Relaxed structures from a DFT study of Ta at the coincidence interface of Ir(111) with Ti-terminated TiN(111)

They can include metastable forms and reference structures, such as a clean host or a free molecule. Learned potentials proposed many of the starting structures, and made any amorphous part.

A slab (Ir95N39TaTi52, net moment 8.3 μB), relaxed in r2SCAN with the first 42 atoms held:
187
Lattice="10.8748 0 0 -5.4374 9.4178 0 0 0 33.45" pbc="T T F"
N 9.21 0.513 12.511
N 1.273 1.18 12.511
N 4.221 1.892 12.548
N 7.12 2.71 12.548
N -0.82 3.412 12.482
N 2.065 4.091 12.491
N 4.962 4.812 12.548
N -2.931 5.579 12.491
N -0.003 6.277 12.458
N 2.887 7.002 12.482
N 5.82 7.72 12.511
N -2.076 8.417 12.482
N 0.857 9.162 12.491
Ti 2.953 0.66 13.664
Ti 5.983 1.402 13.664
Ti 8.821 2.228 13.664
Ti 0.802 2.857 13.676
Ti 3.657 3.531 13.664
Ti 6.663 4.481 13.664
Ti -1.256 5.127 13.667
Ti 1.619 5.767 13.667
Ti 4.529 6.525 13.664
Ti -3.367 7.29 13.676
Ti -0.372 7.937 13.667
Ti 2.556 8.684 13.676
Ti 5.435 9.417 13.651
Ir -0.034 1.551 15.805
Ir -1.351 3.859 15.848
Ir -0.003 6.277 15.814
Ir 2.764 6.319 15.848
Ir 4.106 8.614 15.805
Ir -4.081 8.667 15.805
Ir -1.423 8.653 15.848
Ir 8.103 1.493 15.865
Ir 2.675 1.649 15.865
Ir 1.406 3.979 15.853
Ir -2.698 6.206 15.853
Ir 5.525 6.271 15.865
Ir 1.283 8.647 15.853
Ir 5.364 1.596 15.988
Ir 6.804 3.847 15.988
Ir 4.135 3.97 15.988
Ti 2.924 0.724 6.504
Ti 5.852 1.449 6.509
Ti 8.778 2.172 6.504
Ti 0.834 2.896 6.503
Ti 3.762 3.62 6.509
Ti 6.687 4.344 6.509
Ti -1.259 5.067 6.503
Ti 1.672 5.795 6.503
Ti 4.598 6.518 6.504
Ti -3.351 7.243 6.503
Ti -0.424 7.969 6.503
Ti 2.506 8.693 6.503
Ti 5.434 9.417 6.5
N 4.599 0.241 7.615
N 7.526 0.968 7.615
N -0.419 1.69 7.61
N 2.51 2.411 7.615
N 5.434 3.138 7.619
N 8.36 3.863 7.615
N 0.416 4.585 7.611
N 3.343 5.31 7.615
N 6.267 6.034 7.615
N -1.678 6.76 7.611
N 1.252 7.486 7.611
N 4.178 8.21 7.61
N -3.768 8.931 7.61
Ti 9.199 0.485 8.817
Ti 1.255 1.204 8.818
Ti 4.185 1.929 8.829
Ti 7.106 2.66 8.83
Ti -0.842 3.381 8.82
Ti 2.087 4.098 8.819
Ti 5.013 4.824 8.829
Ti -2.935 5.556 8.818
Ti -0.003 6.277 8.812
Ti 2.925 6.998 8.82
Ti 5.85 7.725 8.817
Ti -2.091 8.452 8.82
Ti 0.839 9.177 8.818
N 2.929 0.716 10.066
N 5.856 1.452 10.076
N 8.784 2.179 10.066
N 0.84 2.892 10.06
N 3.763 3.615 10.076
N 6.683 4.346 10.076
N -1.259 5.07 10.055
N 1.67 5.793 10.055
N 4.589 6.518 10.066
N -3.356 7.239 10.06
N -0.421 7.968 10.055
N 2.506 8.7 10.06
N 5.434 9.416 10.063
Ti 4.613 0.233 11.319
Ti 7.543 0.978 11.312
Ti -0.409 1.695 11.296
Ti 2.509 2.392 11.312
Ti 8.36 3.878 11.319
Ti 0.423 4.585 11.31
Ti 3.329 5.301 11.319
Ti 6.251 6.043 11.312
Ti -1.68 6.753 11.309
Ti 1.249 7.491 11.309
Ti 4.168 8.217 11.297
Ti -3.768 8.919 11.296
Ti 5.434 3.138 11.352
Ir 1.344 0.804 18.113
Ir 9.502 0.763 18.113
Ir 0.005 3.151 18.118
Ir -1.344 5.479 18.134
Ir 6.834 5.472 18.149
Ir -2.714 7.832 18.116
Ir -0.026 7.838 18.134
Ir 2.699 7.849 18.117
Ir 5.457 7.848 18.113
Ir 4.032 0.782 18.153
Ir 6.756 0.759 18.151
Ir 5.435 3.137 18.193
Ir 8.175 3.102 18.156
Ir 2.715 3.182 18.15
Ir 1.357 5.516 18.152
Ir 4.096 5.53 18.155
Ir 8.153 0.004 20.343
Ir 9.522 2.338 20.345
Ir 1.359 2.35 20.339
Ir 0.007 4.704 20.346
Ir -1.373 7.056 20.34
Ir 1.354 7.073 20.345
Ir 4.083 7.08 20.341
Ir 6.795 7.061 20.342
Ir -2.738 9.412 20.344
Ir 5.436 9.416 20.332
Ir 6.796 2.344 20.374
Ir 4.07 2.352 20.364
Ir 2.724 4.726 20.355
Ir 5.446 4.713 20.364
Ir 8.161 4.692 20.353
Ir -0.023 9.417 20.354
Ir -1.344 3.928 22.541
Ir 4.06 3.933 22.55
Ir 1.358 8.615 22.541
Ir -0.005 1.567 22.579
Ir 2.717 1.567 22.581
Ir 5.437 1.567 22.589
Ir 8.155 1.567 22.588
Ir 1.356 3.921 22.567
Ir 6.797 3.919 22.588
Ir -2.722 6.273 22.573
Ir -0.003 6.277 22.561
Ir 2.717 6.281 22.568
Ir 5.435 6.277 22.581
Ir -4.083 8.632 22.581
Ir -1.361 8.632 22.573
Ir 4.074 8.636 22.579
Ir 1.358 0.787 24.79
Ir 4.082 0.786 24.79
Ir 6.794 0.801 24.834
Ir 9.51 0.785 24.793
Ir -0.006 3.145 24.768
Ir 2.722 3.146 24.767
Ir 5.452 3.128 24.836
Ir 8.14 3.126 24.835
Ir -1.356 5.481 24.764
Ir 1.357 5.494 24.79
Ir 4.072 5.486 24.769
Ir 6.797 5.485 24.789
Ir -2.717 7.842 24.787
Ir 0.006 7.847 24.764
Ir 2.705 7.849 24.768
Ir 5.431 7.845 24.79
Ir -0.014 4.698 26.947
Ir 2.731 4.701 26.947
Ir 1.358 7.079 26.946
Ir 2.722 0.001 26.959
Ir 10.87 0 26.962
Ir -1.329 2.332 26.965
Ir 4.047 2.333 26.966
Ir 1.36 2.356 26.966
Ta 6.795 2.353 27.03
Ir -2.724 4.741 26.964
Ir 5.439 4.745 26.964
Ir -1.358 7.058 26.961
Ir 4.072 7.061 26.964
Ir 6.794 7.055 26.959
Ir -0.034 9.401 26.963
Ir 2.749 9.403 26.966

A slab (Ir96N39TaTi52, net moment 7.8 μB), relaxed in r2SCAN with the first 42 atoms held:
188
Lattice="10.8748 0 0 -5.4374 9.4178 0 0 0 33.45" pbc="T T F"
N 9.21 0.513 12.511
N 1.273 1.18 12.511
N 4.221 1.892 12.548
N 7.12 2.71 12.548
N -0.82 3.412 12.482
N 2.065 4.091 12.491
N 4.962 4.812 12.548
N -2.931 5.579 12.491
N -0.003 6.277 12.458
N 2.887 7.002 12.482
N 5.82 7.72 12.511
N -2.076 8.417 12.482
N 0.857 9.162 12.491
Ti 2.953 0.66 13.664
Ti 5.983 1.402 13.664
Ti 8.821 2.228 13.664
Ti 0.802 2.857 13.676
Ti 3.657 3.531 13.664
Ti 6.663 4.481 13.664
Ti -1.256 5.127 13.667
Ti 1.619 5.767 13.667
Ti 4.529 6.525 13.664
Ti -3.367 7.29 13.676
Ti -0.372 7.937 13.667
Ti 2.556 8.684 13.676
Ti 5.435 9.417 13.651
Ir -0.034 1.551 15.805
Ir -1.351 3.859 15.848
Ir -0.003 6.277 15.814
Ir 2.764 6.319 15.848
Ir 4.106 8.614 15.805
Ir -4.081 8.667 15.805
Ir -1.423 8.653 15.848
Ir 8.103 1.493 15.865
Ir 2.675 1.649 15.865
Ir 1.406 3.979 15.853
Ir -2.698 6.206 15.853
Ir 5.525 6.271 15.865
Ir 1.283 8.647 15.853
Ir 5.364 1.596 15.988
Ir 6.804 3.847 15.988
Ir 4.135 3.97 15.988
Ta 5.853 7.72 4.511
Ti 2.895 0.694 6.481
Ti 5.851 1.449 6.493
Ti 8.779 2.167 6.495
Ti 0.829 2.875 6.493
Ti 3.765 3.623 6.501
Ti 6.675 4.384 6.486
Ti -1.274 5.08 6.494
Ti 1.69 5.801 6.493
Ti 4.645 6.564 6.514
Ti -3.415 7.261 6.513
Ti -0.428 7.97 6.495
Ti 2.547 8.683 6.481
Ti 5.451 9.351 6.508
N 4.597 0.243 7.597
N 7.525 0.965 7.596
N -0.429 1.704 7.605
N 2.513 2.403 7.595
N 5.437 3.139 7.601
N 8.352 3.863 7.595
N 0.416 4.585 7.586
N 3.335 5.293 7.61
N -1.661 6.76 7.605
N 1.257 7.493 7.591
N 6.266 6.034 7.666
N 4.179 8.211 7.662
N -3.769 8.93 7.662
Ti 9.195 0.501 8.817
Ti 1.25 1.216 8.818
Ti 4.181 1.927 8.815
Ti 7.105 2.663 8.814
Ti -0.849 3.393 8.81
Ti 2.079 4.086 8.809
Ti 5.001 4.813 8.828
Ti -2.922 5.554 8.819
Ti 0.011 6.276 8.803
Ti 2.916 6.988 8.82
Ti -2.076 8.448 8.818
Ti 0.842 9.175 8.804
Ti 5.848 7.724 8.893
N 10.869 0.007 10.074
N 2.93 0.716 10.062
N 5.856 1.452 10.067
N 8.78 2.186 10.062
N 0.837 2.895 10.057
N 3.759 3.609 10.071
N 6.683 4.346 10.072
N -1.255 5.071 10.052
N 1.669 5.788 10.052
N 4.583 6.511 10.077
N -3.347 7.237 10.07
N -0.414 7.968 10.05
N 2.506 8.7 10.056
Ti 4.614 0.236 11.316
Ti 7.54 0.978 11.31
Ti -0.407 1.692 11.29
Ti 2.513 2.393 11.311
Ti 5.436 3.136 11.35
Ti 8.36 3.874 11.317
Ti 0.423 4.585 11.306
Ti 3.331 5.304 11.312
Ti 6.25 6.038 11.317
Ti -1.683 6.753 11.304
Ti 1.246 7.494 11.308
Ti 4.163 8.219 11.302
Ti -3.763 8.921 11.301
Ir 1.344 0.803 18.115
Ir 9.502 0.763 18.115
Ir 0.006 3.152 18.119
Ir -1.343 5.479 18.135
Ir 1.357 5.517 18.135
Ir -2.714 7.833 18.119
Ir -0.025 7.837 18.136
Ir 2.699 7.848 18.119
Ir 5.458 7.848 18.115
Ir 4.033 0.782 18.156
Ir 6.756 0.759 18.151
Ir 5.434 3.138 18.193
Ir 8.176 3.103 18.156
Ir 2.713 3.184 18.151
Ir 4.094 5.53 18.155
Ir 6.834 5.472 18.151
Ir 8.152 0 20.343
Ir -1.349 2.342 20.345
Ir 1.36 2.354 20.343
Ir 0.008 4.705 20.344
Ir -1.369 7.055 20.345
Ir 1.355 7.072 20.345
Ir 4.08 7.079 20.345
Ir 6.795 7.06 20.343
Ir -2.737 9.412 20.345
Ir 5.435 9.417 20.334
Ir 6.797 2.344 20.364
Ir 4.068 2.356 20.364
Ir -2.708 4.693 20.354
Ir 2.724 4.726 20.354
Ir 5.443 4.714 20.364
Ir -0.021 9.413 20.354
Ir -0.001 1.566 22.577
Ir 2.713 1.566 22.578
Ir 5.435 1.566 22.578
Ir 8.159 1.566 22.578
Ir -1.358 3.921 22.571
Ir 1.357 3.922 22.57
Ir 4.074 3.925 22.578
Ir 6.798 3.923 22.578
Ir -2.721 6.278 22.57
Ir -0.002 6.277 22.564
Ir 2.717 6.281 22.571
Ir 5.435 6.282 22.578
Ir -4.083 8.632 22.577
Ir -1.364 8.631 22.571
Ir 1.358 8.632 22.57
Ir 4.078 8.634 22.577
Ir 1.357 0.782 24.786
Ir 4.075 0.782 24.783
Ir 6.795 0.783 24.783
Ir 9.515 0.783 24.787
Ir 0.001 3.138 24.782
Ir 2.717 3.139 24.782
Ir 5.436 3.138 24.784
Ir 8.157 3.137 24.783
Ir -1.359 5.491 24.779
Ir 1.358 5.495 24.779
Ir 4.076 5.495 24.783
Ir 6.796 5.493 24.783
Ir -2.721 7.845 24.782
Ir -0.003 7.846 24.779
Ir 2.716 7.848 24.783
Ir 5.436 7.848 24.787
Ir 8.154 0.001 26.956
Ir -1.359 2.353 26.956
Ir 1.361 2.353 26.956
Ir 4.077 2.352 26.954
Ir 6.796 2.353 26.954
Ir 0.001 4.707 26.952
Ir 2.719 4.708 26.953
Ir 5.436 4.707 26.954
Ir 8.156 4.706 26.953
Ir -1.361 7.06 26.952
Ir 1.358 7.063 26.952
Ir 4.076 7.063 26.956
Ir 6.795 7.06 26.956
Ir -2.72 9.415 26.956
Ir -0.002 9.417 26.953
Ir 5.437 9.417 26.958

A slab (Ir96N39TaTi52, net moment 3.5 μB), relaxed in r2SCAN with the first 42 atoms held:
188
Lattice="10.8748 0 0 -5.4374 9.4178 0 0 0 33.45" pbc="T T F"
N 9.21 0.513 12.511
N 1.273 1.18 12.511
N 4.221 1.892 12.548
N 7.12 2.71 12.548
N -0.82 3.412 12.482
N 2.065 4.091 12.491
N 4.962 4.812 12.548
N -2.931 5.579 12.491
N -0.003 6.277 12.458
N 2.887 7.002 12.482
N 5.82 7.72 12.511
N -2.076 8.417 12.482
N 0.857 9.162 12.491
Ti 2.953 0.66 13.664
Ti 5.983 1.402 13.664
Ti 8.821 2.228 13.664
Ti 0.802 2.857 13.676
Ti 3.657 3.531 13.664
Ti 6.663 4.481 13.664
Ti -1.256 5.127 13.667
Ti 1.619 5.767 13.667
Ti 4.529 6.525 13.664
Ti -3.367 7.29 13.676
Ti -0.372 7.937 13.667
Ti 2.556 8.684 13.676
Ti 5.435 9.417 13.651
Ir -0.034 1.551 15.805
Ir -1.351 3.859 15.848
Ir -0.003 6.277 15.814
Ir 2.764 6.319 15.848
Ir 4.106 8.614 15.805
Ir -4.081 8.667 15.805
Ir -1.423 8.653 15.848
Ir 8.103 1.493 15.865
Ir 2.675 1.649 15.865
Ir 1.406 3.979 15.853
Ir -2.698 6.206 15.853
Ir 5.525 6.271 15.865
Ir 1.283 8.647 15.853
Ir 5.364 1.596 15.988
Ir 6.804 3.847 15.988
Ir 4.135 3.97 15.988
Ta 5.854 7.721 4.514
Ti 2.894 0.692 6.474
Ti 5.851 1.449 6.492
Ti 8.778 2.166 6.494
Ti 0.828 2.872 6.493
Ti 3.767 3.623 6.5
Ti 6.674 4.387 6.479
Ti -1.276 5.082 6.494
Ti 1.693 5.802 6.493
Ti 4.643 6.563 6.521
Ti -3.413 7.26 6.521
Ti -0.429 7.972 6.494
Ti 2.55 8.682 6.473
Ti 5.45 9.354 6.517
N 4.598 0.243 7.596
N 7.525 0.966 7.595
N -0.43 1.704 7.605
N 2.513 2.404 7.593
N 5.437 3.138 7.599
N 8.353 3.863 7.593
N 0.416 4.585 7.583
N 3.335 5.293 7.61
N -1.66 6.76 7.605
N 1.256 7.492 7.589
N 6.266 6.034 7.668
N 4.179 8.211 7.663
N -3.768 8.93 7.663
Ti 9.195 0.5 8.818
Ti 1.251 1.215 8.819
Ti 4.18 1.925 8.813
Ti 7.105 2.665 8.813
Ti -0.847 3.393 8.81
Ti 2.078 4.088 8.808
Ti 5.002 4.812 8.829
Ti -2.923 5.554 8.82
Ti 0.01 6.274 8.803
Ti 2.916 6.989 8.821
Ti -2.076 8.448 8.819
Ti 0.845 9.175 8.803
Ti 5.848 7.724 8.897
N -0.413 7.968 10.05
N 10.869 0.007 10.074
N 2.93 0.716 10.062
N 5.856 1.452 10.066
N 8.779 2.186 10.062
N 0.837 2.895 10.057
N 3.759 3.608 10.071
N 6.683 4.345 10.072
N -1.254 5.071 10.052
N 1.668 5.788 10.052
N 4.582 6.51 10.077
N -3.347 7.236 10.07
N 2.506 8.701 10.056
Ti 4.614 0.236 11.316
Ti 7.54 0.978 11.31
Ti -0.407 1.692 11.291
Ti 2.514 2.393 11.31
Ti 5.436 3.135 11.349
Ti 8.36 3.874 11.316
Ti 0.423 4.585 11.306
Ti 3.331 5.304 11.312
Ti 6.25 6.038 11.318
Ti -1.683 6.753 11.305
Ti 1.246 7.494 11.307
Ti 4.162 8.22 11.302
Ti -3.762 8.921 11.302
Ir 1.344 0.803 18.115
Ir 9.502 0.763 18.115
Ir 0.006 3.152 18.118
Ir -1.342 5.479 18.135
Ir 1.357 5.517 18.135
Ir -2.714 7.833 18.119
Ir -0.025 7.837 18.136
Ir 2.699 7.848 18.119
Ir 5.458 7.848 18.115
Ir 4.033 0.782 18.156
Ir 6.756 0.759 18.151
Ir 5.434 3.138 18.193
Ir 8.176 3.103 18.156
Ir 2.713 3.184 18.151
Ir 4.094 5.53 18.155
Ir 6.834 5.472 18.151
Ir 8.152 0 20.343
Ir -1.349 2.342 20.345
Ir 1.36 2.354 20.343
Ir 0.008 4.705 20.344
Ir -1.369 7.055 20.345
Ir 1.355 7.072 20.344
Ir 4.08 7.079 20.345
Ir 6.795 7.06 20.343
Ir -2.737 9.412 20.345
Ir 5.435 9.417 20.334
Ir 6.797 2.344 20.364
Ir 4.068 2.356 20.364
Ir -2.708 4.693 20.354
Ir 2.724 4.726 20.354
Ir 5.443 4.714 20.364
Ir -0.021 9.413 20.354
Ir -0.001 1.566 22.577
Ir 2.713 1.566 22.578
Ir 5.435 1.566 22.578
Ir 8.159 1.566 22.578
Ir -1.358 3.921 22.57
Ir 1.357 3.922 22.57
Ir 4.074 3.925 22.578
Ir 6.798 3.923 22.578
Ir -2.721 6.278 22.57
Ir -0.002 6.277 22.564
Ir 2.717 6.28 22.571
Ir 5.435 6.282 22.578
Ir -4.083 8.632 22.577
Ir -1.364 8.63 22.571
Ir 1.358 8.632 22.57
Ir 4.078 8.634 22.577
Ir 1.358 0.782 24.786
Ir 4.075 0.782 24.783
Ir 6.795 0.782 24.782
Ir 9.515 0.783 24.787
Ir 0.001 3.138 24.782
Ir 2.717 3.139 24.782
Ir 5.436 3.138 24.784
Ir 8.157 3.137 24.783
Ir -1.359 5.491 24.779
Ir 1.358 5.495 24.779
Ir 4.076 5.495 24.783
Ir 6.796 5.493 24.782
Ir -2.721 7.845 24.782
Ir -0.003 7.846 24.779
Ir 2.716 7.848 24.783
Ir 5.436 7.848 24.786
Ir 8.155 0.001 26.956
Ir -1.359 2.353 26.955
Ir 1.361 2.353 26.956
Ir 4.077 2.352 26.954
Ir 6.796 2.353 26.954
Ir 0.001 4.707 26.952
Ir 2.719 4.708 26.953
Ir 5.437 4.707 26.954
Ir 8.156 4.706 26.953
Ir -1.361 7.06 26.952
Ir 1.358 7.063 26.952
Ir 4.076 7.063 26.955
Ir 6.795 7.06 26.956
Ir -2.72 9.415 26.956
Ir -0.002 9.417 26.953
Ir 5.437 9.417 26.958
